Relaxed crystal structures

NbReSi (Pnma), relaxed in r2SCAN:
{"group": "Pnma", "cell": {"a": 6.21, "b": 3.901, "c": 7.528}, "sites": [["Nb", "4c", 0.0304, 0.25, 0.1756], ["Re", "4c", 0.1511, 0.25, 0.5503], ["Si", "4c", 0.2663, 0.25, 0.8632]]}
